Relaxed structures: amorphous SiO2/HfO2 with an oxide layer of 50% Tc and 50% Ti

Each slab has the added oxide between SiO2 below and HfO2 above. Learned potentials melted, quenched and relaxed it. DFT then relaxed only its middle, for up to 12 steps.

A slab (Hf24O118Si24Tc4Ti4), relaxed in r2SCAN:
174
Lattice="10.5 0 0 0 10.5 0 0 0 31" pbc="T T F"
O 7.251 0.693 5.421
O 4.544 0.043 5.505
O 0.292 7.362 5.452
O 9.718 9.804 5.537
O 3.735 7.748 5.646
O 1.915 9.595 5.577
O 5.562 2.706 5.895
O 0.119 4.393 5.87
Si 0.486 8.895 6.022
Si 3.477 9.357 6.027
Si 5.759 1.071 6.058
Si 8.717 0.44 6.153
O 9.642 1.796 6.152
O 4.323 5.068 6.152
Si 0.344 5.976 6.349
Si 3.5 6.407 6.608
Si 5.507 4.121 6.767
O 1.92 6.02 6.826
Si 10.071 3.192 6.864
O 6.832 5.11 6.899
O 9.479 6.137 7.278
O 8.721 3.647 7.629
O 8.28 10.356 7.625
O 5.866 0.78 7.655
O 0.529 8.757 7.656
O 3.595 9.379 7.656
Si 8.234 5.179 7.766
O 4.152 6.838 8.035
O 6.113 8.684 8.041
O 0.654 3.058 8.08
O 5.189 3.599 8.275
Si 6.819 10.139 8.308
Si 4.563 8.34 8.46
O 0.574 0.648 8.652
Si 0.458 9.596 9.028
O 7.869 5.919 9.171
Si 0.733 2.052 9.341
Si 4.816 3.897 9.798
O 3.34 4.604 9.75
O 9.692 9.071 9.895
O 6.926 10.342 9.898
O 4.348 8.473 10.029
O 2.11 2.397 10.094
O 1.689 9.528 10.129
O 10.1 2.152 10.525
O 5.827 4.972 10.451
O 8.343 3.945 10.568
Si 7.412 5.278 10.585
Si 2.204 3.922 10.654
O 0.655 4.512 10.651
O 4.922 2.588 10.77
Si 9.803 3.618 11.133
Si 9.59 8.725 11.488
Si 6.886 10.205 11.509
Si 4.417 8.392 11.638
O 9.857 7.126 11.727
Si 1.763 9.799 11.737
O 7.496 6 12.018
O 8.203 9.376 11.998
O 6.755 1.202 12.125
O 2.828 3.996 12.13
O 5.612 9.394 12.063
O 4.677 6.926 12.184
Si 5.527 2.269 12.279
O 3.016 8.937 12.265
O 0.313 9.383 12.329
O 1.935 0.808 12.361
O 9.761 4.055 12.697
Ti 10.185 5.825 12.95
O 5.996 3.632 12.97
Hf 5.794 5.612 13.132
O 4.387 1.586 13.266
O 1.382 5.627 13.535
Si 2.575 4.507 13.64
Ti 2.716 1.39 13.874
O 3.879 5.231 14.242
O 2.169 3.103 14.383
O 9.62 6.503 14.581
O 6.141 6.354 14.892
O 2.316 0.017 15.129
O 3.21 7.973 15.461
O 0.638 8.368 15.648
Si 2.151 9.091 15.879
Hf 4.497 6.554 15.953
O 0.506 4.982 16.219
Tc 10.494 6.69 16.174
O 2.735 2.394 17.021
O 3.626 5.162 17.029
O 4.767 10.408 16.974
O 9.098 6.854 17.072
O 9.894 0.113 17.196
Hf 2.07 4.161 17.458
O 7.854 4.271 17.492
O 5.242 7.705 17.477
O 2.175 9.433 17.523
O 1.267 6.864 17.566
O 7.407 9.702 17.559
Hf 3.172 0.79 18.026
O 10.118 2.876 17.962
Ti 5.516 9.32 18.088
Tc 8.957 9.857 18.349
Tc 8.987 3.919 18.669
O 9.991 8.441 18.701
O 4.55 2.288 19.049
Ti 1.764 8.03 18.991
O 10.058 5.259 19.145
O 1.808 1.28 19.341
O 2.03 4.362 19.394
O 3.263 7.374 19.54
O 4.396 10.119 19.482
O 8.882 0.477 19.675
O 7.837 8.658 19.907
O 4.633 4.973 19.968
O 7.702 5.685 19.95
O 8.268 3.104 20.05
Hf 9.134 7.042 20.206
O 1.236 9.454 20.3
Tc 4.559 3.312 20.432
O 0.789 6.941 20.474
Hf 1.048 1.152 21.09
Hf 1.056 4.802 21.069
O 0.384 2.977 21.217
O 5.52 8.196 21.188
O 6.024 3.035 21.322
Hf 4.306 6.676 21.285
O 3.246 2.955 21.418
Hf 7.642 4.54 21.543
Hf 4.447 9.793 21.515
Hf 8.104 9.811 21.543
O 9.523 5.493 21.846
O 9.443 8.217 21.852
Hf 1.06 8.418 21.931
O 6.269 0.195 21.964
O 9.777 0.377 22.019
O 2.69 0.451 22.047
O 2.649 5.628 22.022
O 3.049 8.221 22.001
O 6.108 5.684 22.073
O 0.946 4.372 23.674
O 4.445 4.37 23.672
O 7.942 4.373 23.675
O 0.947 9.623 23.671
O 4.444 9.619 23.672
O 7.943 9.622 23.669
O 0.946 1.649 23.866
O 4.444 1.646 23.867
O 7.944 1.649 23.866
O 0.944 6.898 23.865
O 4.444 6.895 23.866
O 7.944 6.897 23.866
Hf 2.694 0.532 24.158
Hf 6.194 0.532 24.157
Hf 9.694 0.535 24.153
Hf 2.693 5.781 24.155
Hf 6.193 5.781 24.157
Hf 9.693 5.783 24.158
Hf 0.946 3.118 25.257
Hf 4.445 3.117 25.255
Hf 7.945 3.117 25.257
Hf 0.945 8.368 25.253
Hf 4.445 8.365 25.256
Hf 7.945 8.368 25.253
O 2.695 4.409 25.628
O 6.192 4.408 25.63
O 9.694 4.411 25.63
O 2.694 9.658 25.629
O 6.195 9.659 25.628
O 9.693 9.661 25.623
O 2.695 1.968 25.684
O 6.195 1.968 25.683
O 9.694 1.97 25.681
O 2.693 7.217 25.68
O 6.194 7.218 25.682
O 9.694 7.221 25.681

A slab (Hf24O118Si24Tc4Ti4), relaxed in r2SCAN:
174
Lattice="10.5 0 0 0 10.5 0 0 0 31" pbc="T T F"
O 6.674 5.241 5.405
O 9.338 4.465 5.545
O 5.724 2.921 5.649
O 8.583 6.984 5.634
O 5.652 0.36 5.778
O 0.932 2.723 5.921
O 3.814 4.537 5.86
O 0.122 8.522 5.876
O 7.84 9.416 5.872
Si 8.158 5.497 6.034
O 5.369 8.294 6.025
O 1.144 0.239 6.119
Si 5.435 4.437 6.103
O 3.397 1.702 6.212
O 3.029 6.829 6.241
Si 9.041 8.372 6.29
Si 5.002 1.686 6.395
Si 6.322 9.556 6.438
Si 0.051 3.935 6.499
Si 1.845 1.586 6.622
O 1.177 5.092 6.721
Si 1.333 9.261 6.723
Si 2.759 5.348 6.822
O 2.973 9.179 6.766
Si 4.019 7.942 6.856
O 5.596 4.886 7.666
O 8.157 5.403 7.662
O 5.412 1.902 7.94
O 9.838 3.473 7.894
O 8.956 8.503 7.912
O 6.14 9.698 8.056
O 1.737 1.59 8.241
O 4.577 7.365 8.293
O 0.969 8.95 8.28
O 3.217 5.222 8.405
Si 8.679 4.283 8.712
Si 4.744 5.787 8.719
Si 9.995 9.21 8.925
O 9.903 0.354 8.974
O 7.448 3.324 9.17
Si 6.183 2.321 9.309
Si 0.79 1.135 9.464
Si 5.943 10.044 9.601
O 4.36 10.337 9.846
O 6.731 0.924 9.936
O 9.334 4.876 10.025
O 5.05 2.929 10.291
O 5.17 5.804 10.252
O 1.728 0.202 10.393
O 9.76 8.57 10.374
O 0.502 2.378 10.46
O 2.777 8.358 10.471
O 6.501 8.861 10.541
O 1.092 6.139 10.682
Si 3.085 9.921 10.729
Si 10.26 5.373 11.22
O 2.822 3.11 11.707
Ti 2.02 7.312 11.683
Si 1.224 2.898 11.816
Si 4.467 3.042 11.799
Si 4.973 5.971 11.872
Si 9.618 8.027 11.908
O 9.341 6.425 12.018
Si 6.68 8.563 12.133
O 0.353 4.211 12.19
O 3.506 6.492 12.346
O 3.398 10.133 12.304
O 5.068 4.431 12.407
O 6.074 7.063 12.385
O 8.263 8.672 12.535
O 0.614 8.209 12.551
O 4.92 1.744 12.656
O 5.919 9.74 12.942
O 0.957 1.858 13.072
Si 4.638 0.221 13.195
O 7.274 4.894 14.491
O 4.266 0.194 14.739
O 9.674 0.673 14.692
Tc 0.534 1.799 14.869
O 0.126 3.393 15.127
O 4.932 3.56 15.058
O 2.749 5.232 15.152
O 7.459 2.209 15.428
O 2.098 1.437 15.469
Tc 6.54 3.775 15.511
O 3.901 8.373 16.307
Hf 8.545 0.875 16.515
Hf 3.411 10.382 16.503
O 1.512 9.615 16.637
Tc 2.433 5.097 16.781
O 10.424 1.469 16.916
O 0.937 5.736 17.044
O 6.873 10.243 17.043
O 6.572 4.366 17.097
O 4.676 1.653 17.183
O 2.523 3.443 17.352
O 9.306 9.683 17.618
O 3.591 5.972 17.888
Ti 4.539 7.876 17.862
O 8.581 6.031 17.954
O 6.309 7.656 18.023
Ti 0.664 10.359 17.979
Ti 5.941 0.961 18.145
O 7.747 1.935 18.157
O 2.431 0.796 18.259
O 4.524 9.749 18.279
Hf 7.671 8.993 18.55
Hf 3.244 2.504 19.188
O 0.188 6.62 19.499
O 1.127 9.332 19.534
O 10.156 1.002 19.582
O 4.687 4.094 19.644
Tc 8.949 6.119 19.574
O 3.596 7.78 19.621
O 4.835 1.268 19.699
O 9.819 4.234 19.681
Hf 8.892 2.471 19.785
O 7.004 10.359 19.794
O 2.164 4.068 20.02
O 8.418 7.763 20.044
Hf 3.287 9.865 20.115
Hf 3.466 5.801 20.177
O 7.558 5.214 20.347
O 2.434 1.31 20.676
O 7.335 2.479 21.015
Hf 5.948 4.148 21.242
Hf 0.675 0.549 21.303
Hf 5.988 0.834 21.337
Hf 0.632 4.51 21.293
Hf 0.719 7.916 21.251
O 1.964 6.188 21.43
O 4.771 5.777 21.647
O 4.687 9.829 21.574
O 10.219 2.538 21.663
O 9.888 6.062 21.749
O 2.075 9.371 21.709
O 4.869 2.518 21.826
O 9.948 9.464 21.762
O 0.679 0.771 23.399
O 5.927 0.762 23.394
O 0.673 4.28 23.396
O 5.921 4.266 23.389
O 0.681 7.785 23.406
O 5.929 7.761 23.397
O 3.398 0.769 23.591
O 8.648 0.77 23.595
O 3.392 4.269 23.582
O 8.645 4.275 23.589
O 3.399 7.771 23.594
O 8.651 7.774 23.601
Hf 4.509 2.52 23.871
Hf 9.758 2.524 23.876
Hf 4.512 6.018 23.872
Hf 9.763 6.024 23.885
Hf 4.514 9.519 23.878
Hf 9.767 9.524 23.89
Hf 1.925 0.773 24.984
Hf 7.174 0.767 24.982
Hf 1.924 4.272 24.979
Hf 7.17 4.268 24.977
Hf 1.93 7.774 24.989
Hf 7.176 7.766 24.985
O 0.624 2.531 25.35
O 5.873 2.519 25.348
O 3.068 2.523 25.401
O 8.315 2.52 25.401
O 0.632 6.028 25.359
O 3.074 6.018 25.4
O 5.877 6.011 25.351
O 8.32 6.017 25.41
O 0.63 9.532 25.37
O 3.074 9.524 25.406
O 5.878 9.515 25.355
O 8.32 9.52 25.412

A slab (Hf24O118Si24Tc4Ti4), relaxed in r2SCAN:
174
Lattice="10.5 0 0 0 10.5 0 0 0 31" pbc="T T F"
O 9.456 5.36 5.47
O 6.75 5.894 5.491
O 4.896 7.964 5.465
O 4.37 0.25 5.766
O 0.571 7.324 5.766
O 1.628 4.806 5.852
O 4.18 5.397 5.924
O 2.514 9.02 5.867
Si 5.356 6.507 6.085
O 6.089 2.103 6.233
O 3.513 2.834 6.211
Si 0.357 5.767 6.205
Si 4.083 9.208 6.19
O 0.042 10.028 6.22
Si 8.049 5.33 6.296
Si 1.043 8.726 6.426
Si 3.06 4.377 6.524
Si 4.574 1.642 6.584
O 7.927 3.803 6.805
O 8.487 1.21 7.002
Si 7.349 2.369 7.213
Si 9.803 0.37 7.424
O 8.207 6.273 7.617
O 5.62 6.753 7.667
O 0.142 5.611 7.826
O 4.476 9.098 7.771
O 1.114 8.47 8.019
O 0.369 1.413 8.129
O 2.906 4.525 8.148
O 4.504 1.344 8.189
Si 4.758 7.742 8.605
O 9.441 9.755 8.553
O 6.78 2.412 8.749
Si 9.351 6.058 8.731
O 3.315 7.041 8.771
Si 0.017 8.71 9.177
Si 2.834 5.606 9.344
Si 5.514 1.641 9.399
O 9.613 7.428 9.519
Si 0.739 1.641 9.724
O 9.315 4.883 9.841
O 0.927 3.222 9.909
O 2.112 0.793 10.036
O 1.379 5.752 10.03
O 5.492 7.913 10.027
O 6.054 0.304 10.134
Si 0.304 4.606 10.449
O 4.797 2.548 10.527
O 3.791 5.123 10.549
O 0.81 9.108 10.543
O 10.194 1.147 10.877
O 3.416 9.061 10.978
Si 2.101 9.975 11.001
Si 4.777 8.305 11.437
Si 6.559 0.159 11.676
O 8.135 10.475 11.837
O 0.189 4.701 12.042
Si 5.09 2.636 12.114
Si 3.993 5.369 12.132
O 5.736 9.357 12.242
Si 9.384 0.922 12.287
O 4.428 6.941 12.26
O 6.321 1.622 12.39
O 2.088 0.034 12.545
O 5.097 4.206 12.54
O 1.567 2.629 12.697
O 3.979 1.866 12.974
O 9.055 2.342 12.967
O 2.647 5.033 13.014
Si 1.258 4.177 13.128
Si 2.489 1.444 13.184
O 10.086 0.018 13.488
O 8.069 4.985 13.489
O 5.838 6.32 14.316
O 0.461 4.081 14.509
Hf 9.074 3.382 14.683
O 8.492 5.633 14.655
O 2.383 1.392 14.851
O 3.032 7.142 15.147
O 6.808 3.561 15.153
Tc 6.705 5.304 15.309
Ti 9.735 10.431 15.278
O 9.041 1.492 15.533
O 8.698 9.045 15.786
O 0.602 7.458 16.397
Tc 2.384 0.785 16.535
O 0.828 0.013 16.579
O 5.314 5.227 16.596
Tc 2.189 6.84 16.573
O 9.197 3.942 16.73
O 3.559 10.132 16.729
O 7.645 6.097 16.775
O 2.178 5.186 16.919
Ti 8.601 7.966 17.289
O 2.656 2.021 17.685
O 2.999 7.689 17.902
Ti 8.562 4.846 18.045
O 7.022 8.318 18.085
O 10.245 2.205 18.237
O 6.809 3.528 18.269
Ti 5.586 4.911 18.385
O 9.561 6.354 18.389
O 9.556 8.926 18.454
O 7.032 5.731 19.304
O 4.579 3.81 19.536
O 4.706 6.355 19.656
O 1.433 1.112 19.84
O 8.226 1.299 19.843
Tc 10.094 2.344 19.844
O 1.453 6.4 19.823
Hf 10.243 7.699 19.845
Hf 6.412 7.756 19.849
O 1.418 8.926 19.802
O 4.732 8.968 19.777
O 4.82 1.311 19.878
Hf 6.532 2.458 20.037
O 8.877 3.938 19.986
Hf 3.062 7.811 20.037
Hf 2.982 2.439 20.193
O 1.081 3.51 20.308
O 8.34 7.385 20.551
Hf 8.127 5.483 21.237
O 6.714 9.34 21.207
Hf 1.325 10.296 21.316
Hf 4.848 10.342 21.306
O 6.521 3.978 21.368
Hf 4.787 5.125 21.353
Hf 1.44 5.19 21.358
O 9.986 9.291 21.363
Hf 8.362 10.488 21.38
O 3.144 3.934 21.595
O 3.09 9.241 21.621
O 10.053 1.429 21.749
O 10.107 6.095 21.729
O 3.085 1.261 21.804
O 6.556 1.279 21.831
O 3.114 6.504 21.779
O 6.357 6.522 21.812
O 1.299 0.111 23.453
O 4.809 0.111 23.454
O 8.3 0.109 23.457
O 1.299 5.361 23.453
O 4.806 5.362 23.455
O 8.3 5.358 23.457
O 1.298 2.634 23.646
O 4.801 2.636 23.648
O 1.301 7.885 23.645
O 4.803 7.886 23.649
O 8.298 2.634 23.654
O 8.301 7.884 23.651
Hf 3.051 1.522 23.937
Hf 6.55 1.518 23.942
Hf 10.048 1.519 23.94
Hf 3.052 6.771 23.937
Hf 6.552 6.769 23.941
Hf 10.05 6.77 23.939
Hf 1.3 4.105 25.035
Hf 4.801 4.105 25.037
Hf 8.3 4.105 25.04
Hf 1.302 9.355 25.036
Hf 4.804 9.355 25.038
Hf 8.303 9.354 25.04
O 3.052 0.148 25.406
O 6.551 0.145 25.416
O 10.051 0.147 25.412
O 3.05 5.398 25.407
O 6.55 5.395 25.414
O 10.049 5.397 25.411
O 3.049 2.958 25.461
O 6.548 2.955 25.468
O 10.051 2.957 25.465
O 3.052 8.208 25.462
O 6.552 8.204 25.467
O 10.054 8.207 25.463

A slab (Hf24O118Si24Tc4Ti4), relaxed in r2SCAN:
174
Lattice="10.5 0 0 0 10.5 0 0 0 31" pbc="T T F"
O 3.771 7.743 5.466
O 9.585 5.311 5.569
O 9.933 0.17 5.744
O 9.465 2.635 5.692
O 1.26 6.575 5.743
O 5.697 9.625 5.747
O 1.648 9.165 5.844
O 7.476 1.032 6.107
O 9.752 8.157 6.122
O 6.062 6.858 6.237
Si 2.315 7.725 6.162
Si 10.224 6.617 6.308
Si 5.131 8.196 6.253
O 4.958 1.707 6.443
Si 9.016 1.282 6.46
Si 9.757 3.975 6.498
Si 0.182 9.459 6.46
Si 6.038 0.501 6.569
O 5.662 4.224 6.811
O 0.708 3.971 7.215
Si 4.71 3.021 7.381
O 3.136 3.356 7.409
Si 5.891 5.716 7.411
O 8.655 4.036 7.686
O 2.402 7.455 7.772
O 4.741 8.423 7.824
O 9.818 6.382 7.879
O 0.458 9.829 8.036
O 6.136 0.165 8.129
O 9.345 1.273 8.081
Si 1.774 3.389 8.28
O 4.539 5.926 8.303
O 7.151 5.95 8.4
Si 8.667 5.42 8.52
Si 3.788 7.325 8.579
O 1.317 1.88 8.711
Si 0.189 0.711 8.87
O 5.104 2.772 8.925
O 1.975 4.36 9.573
Si 5.741 10.43 9.664
O 4.134 10.123 9.796
O 9.159 5.397 10.049
O 3.69 7.581 10.148
O 10.459 0.174 10.369
Si 4.991 2.478 10.512
O 10.14 7.976 10.535
O 6.002 1.242 10.587
O 6.542 9.337 10.575
Si 3.563 9.034 10.868
Si 1.969 4.803 11.149
Si 9.856 6.456 11.071
O 1.999 9.223 11.112
Si 0.383 9.284 11.14
O 3.527 2.035 11.173
O 5.514 3.72 11.352
O 0.842 5.91 11.445
O 3.437 5.255 11.687
O 1.51 3.488 11.998
O 6.075 6.127 11.99
Si 4.96 4.966 12.232
O 4.514 9.133 12.191
Si 6.152 9.395 12.19
Si 2.394 2.2 12.32
O 8.802 6.498 12.28
O 1.463 0.98 12.739
O 10.466 9.414 12.699
Si 7.319 6.726 12.885
O 6.506 0.241 13.007
O 7.028 8.301 12.957
O 9.34 1.171 13.342
Si 0.18 0.298 13.517
O 3.179 2.503 13.78
O 4.978 4.59 13.805
Ti 7.67 1.214 14.04
O 7.349 2.966 13.95
O 7.32 6.098 14.359
Hf 6.575 4.413 14.967
O 0.486 0.113 15.082
O 5.425 1.526 15.102
O 9.635 7.492 15.074
Tc 3.767 1.662 15.248
O 4.956 7.461 15.188
O 3.16 0.12 15.329
O 7.858 0.699 15.789
O 8.655 4.387 16.022
O 0.812 5.937 16.524
O 0.127 2.409 16.609
Tc 10.219 7.215 16.607
O 3.396 2.574 16.697
O 5.821 3.877 16.752
Tc 5.208 7.94 16.779
Ti 0.343 0.113 16.944
O 6.47 9.22 16.872
O 0.51 8.715 17.121
Tc 9.432 3.458 17.25
O 3.766 8.555 17.353
Ti 7.303 0.305 17.512
O 8.884 6.787 17.632
O 5.718 6.568 17.691
O 1.76 0.538 17.865
O 8.226 2.449 17.87
O 9.332 0.225 18.025
O 5.815 1.326 17.996
Ti 4.858 3.086 18.011
O 10.024 4.458 18.533
O 4.538 4.401 19.174
O 7.278 10.132 19.384
O 3.923 2.084 19.619
O 0.15 7.131 19.642
O 7.35 4.754 19.651
O 4.114 7.228 19.749
Hf 2.227 0.811 19.841
O 0.333 1.88 19.807
Hf 9.004 6.068 19.84
O 7.348 7.316 19.773
Hf 5.676 6.034 19.976
O 3.887 10.081 19.953
Hf 9.059 0.816 20.092
O 7.378 1.971 20.108
Hf 5.595 0.721 20.17
O 1.467 9.747 20.698
O 2.119 4.371 21.088
Hf 3.871 3.446 21.249
O 9.357 4.495 21.178
Hf 3.91 8.438 21.214
O 9.201 9.666 21.164
Hf 0.498 3.276 21.326
Hf 7.432 3.529 21.303
Hf 0.422 8.202 21.258
Hf 7.414 8.603 21.294
O 5.588 4.577 21.499
O 5.784 9.743 21.522
O 2.227 1.888 21.697
O 5.495 2.002 21.749
O 9.049 7.139 21.734
O 9.197 1.988 21.803
O 5.676 7.232 21.754
O 2.2 7.396 21.815
O 0.399 3.138 23.402
O 3.905 3.137 23.396
O 7.403 3.138 23.399
O 0.404 8.388 23.412
O 3.906 8.389 23.412
O 7.407 8.392 23.413
O 0.403 0.611 23.599
O 3.904 0.609 23.599
O 7.404 0.61 23.606
O 0.405 5.863 23.6
O 3.905 5.863 23.595
O 7.404 5.865 23.601
Hf 2.154 1.727 23.882
Hf 5.653 1.725 23.884
Hf 9.153 1.728 23.888
Hf 2.155 6.98 23.893
Hf 5.654 6.98 23.892
Hf 9.155 6.981 23.894
Hf 0.403 4.391 24.986
Hf 3.904 4.39 24.98
Hf 7.402 4.389 24.984
Hf 0.404 9.645 24.995
Hf 3.903 9.644 24.995
Hf 7.404 9.642 24.999
O 2.153 0.294 25.416
O 5.65 0.291 25.42
O 9.155 0.293 25.42
O 2.155 3.098 25.351
O 5.652 3.096 25.353
O 9.15 3.098 25.359
O 2.155 5.538 25.414
O 5.651 5.537 25.413
O 9.153 5.538 25.414
O 5.655 8.348 25.368
O 2.154 8.35 25.366
O 9.156 8.35 25.369

A slab (Hf24O118Si24Tc4Ti4), relaxed in r2SCAN:
174
Lattice="10.5 0 0 0 10.5 0 0 0 31" pbc="T T F"
O 0.125 0.099 5.426
O 0.422 7.996 5.484
O 2.744 9.601 5.633
O 8.546 9.056 5.73
O 8.246 1.367 5.851
Si 1.164 9.407 5.892
O 7.656 3.997 6.035
O 8.871 6.288 5.994
Si 9.131 0.048 6.133
Si 9.46 7.758 6.214
O 4.395 0.877 6.583
O 6.388 6.367 6.57
O 4.925 8.612 6.648
Si 7.792 2.586 6.84
Si 7.702 5.45 6.769
Si 3.871 9.848 6.818
O 3.899 6.18 7.291
Si 5.206 7.167 7.331
O 3.931 3.467 7.394
O 6.352 2.299 7.494
O 1.158 9.436 7.504
Si 4.771 2.083 7.626
O 9.624 7.905 7.849
O 9.299 10.493 7.763
O 8.867 2.793 8.052
Si 3.706 4.853 8.226
Si 10.282 9.322 8.31
O 7.91 5.144 8.375
O 3.472 9.816 8.406
O 2.251 5.004 8.925
O 5.641 7.363 8.896
O 4.45 1.598 9.139
Si 8.786 3.986 9.162
O 4.825 4.993 9.46
Si 3.588 0.328 9.617
O 10.212 4.581 9.699
O 10.445 9.529 9.874
O 2.105 0.729 10.003
Si 5.238 6.437 10.144
Si 1.283 4.595 10.174
O 7.857 3.322 10.363
O 8.259 8.749 10.605
O 8.057 0.659 10.749
O 1.585 3.123 10.75
O 4.321 10.178 10.887
O 3.934 6.921 11.002
Si 9.351 10.128 10.963
Si 1.291 1.581 11.069
O 6.504 6.676 11.131
O 10.302 1.146 11.193
Si 7.579 2.054 11.376
O 1.717 5.561 11.425
Si 7.314 8.001 11.623
O 6.03 1.505 11.83
Si 5.395 0.033 12.005
Si 3.026 6.211 12.145
O 6.253 9.16 12.25
O 2.123 1.309 12.532
O 9.699 9.659 12.496
O 8.15 2.584 12.806
O 4.016 5.164 12.958
O 8.068 7.594 12.992
O 6.627 4.728 13.189
O 2.583 7.285 13.279
Si 9.334 8.47 13.508
O 4.591 10.319 13.495
O 0.009 7.387 13.602
Si 7.809 3.789 13.825
Si 5.333 5.386 13.898
O 5.458 7.104 13.93
Tc 2.207 2.024 14.177
O 1.228 3.38 14.165
O 9.096 4.648 14.231
Si 1.389 7.253 14.413
Tc 5.213 8.826 14.414
O 3.781 2.466 14.505
O 9.041 9.198 14.914
O 7.178 3.115 15.192
O 1.326 5.861 15.218
O 6.593 9.372 15.182
O 1.565 8.557 15.349
O 1.647 0.893 15.355
O 5.325 4.906 15.415
O 4.111 8.707 15.634
Ti 10.253 4.864 15.651
Ti 0.925 9.842 16.494
O 10.195 3.341 16.581
Ti 8.596 9.729 16.635
O 2.465 3.792 16.823
Tc 6.398 3.817 16.755
O 9.462 6.006 16.785
O 9.775 0.622 16.878
O 10.003 8.657 17.228
O 4.989 3.096 17.28
O 6.767 5.274 17.561
O 3.956 5.929 17.646
O 7.552 2.767 17.695
O 1.945 9.809 17.81
O 7.379 9.497 17.862
Tc 2.667 4.949 18.025
O 1.246 5.919 18.102
Hf 9.634 2.271 18.214
Ti 10.072 7.074 18.201
O 0.326 3.528 19.28
O 8.73 7.089 19.422
O 0.434 0.934 19.468
O 0.567 7.921 19.517
O 8.446 1.113 19.588
O 3.016 4.056 19.559
O 5.87 0.81 19.709
O 3.314 8.034 19.66
O 3.016 0.783 19.84
O 8.347 4.14 19.769
O 5.777 4.213 19.766
O 6.136 7.696 19.755
Hf 1.967 9.424 19.939
Hf 6.917 9.565 19.898
Hf 7.023 5.866 20.049
Hf 1.75 2.359 20.181
Hf 6.933 2.536 20.181
Hf 9.697 0.682 21.224
Hf 9.87 7.591 21.227
Hf 4.449 7.695 21.221
Hf 4.454 0.729 21.278
Hf 9.748 4.212 21.258
Hf 4.376 4.35 21.319
O 0.307 5.859 21.267
O 0.379 9.509 21.385
O 5.557 9.502 21.427
O 8.328 9.458 21.379
O 5.657 5.965 21.523
O 0.353 2.423 21.625
O 5.536 2.49 21.611
O 8.273 2.436 21.743
O 3.047 2.583 21.721
O 3.181 5.965 21.713
O 8.299 5.988 21.685
O 3.058 9.502 21.735
O 4.204 0.725 23.359
O 9.456 0.726 23.37
O 4.204 4.232 23.364
O 9.455 4.229 23.371
O 4.203 7.725 23.361
O 9.456 7.723 23.37
O 1.677 0.725 23.557
O 6.929 0.726 23.56
O 1.674 4.229 23.551
O 6.93 4.227 23.561
O 1.674 7.722 23.557
O 6.928 7.727 23.563
Hf 2.793 2.478 23.838
Hf 2.794 5.976 23.843
Hf 2.792 9.474 23.84
Hf 8.046 2.476 23.851
Hf 8.046 5.978 23.855
Hf 8.044 9.476 23.853
Hf 5.454 0.725 24.945
Hf 5.458 4.226 24.948
Hf 5.454 7.726 24.949
Hf 0.211 0.724 24.951
Hf 0.212 4.225 24.952
Hf 0.209 7.723 24.955
O 4.161 2.477 25.313
O 9.416 2.476 25.325
O 4.16 5.985 25.322
O 9.413 5.982 25.331
O 4.161 9.477 25.314
O 9.417 9.478 25.324
O 1.359 2.478 25.368
O 6.603 2.476 25.372
O 1.358 5.971 25.375
O 6.602 5.974 25.376
O 1.359 9.473 25.374
O 6.603 9.477 25.377
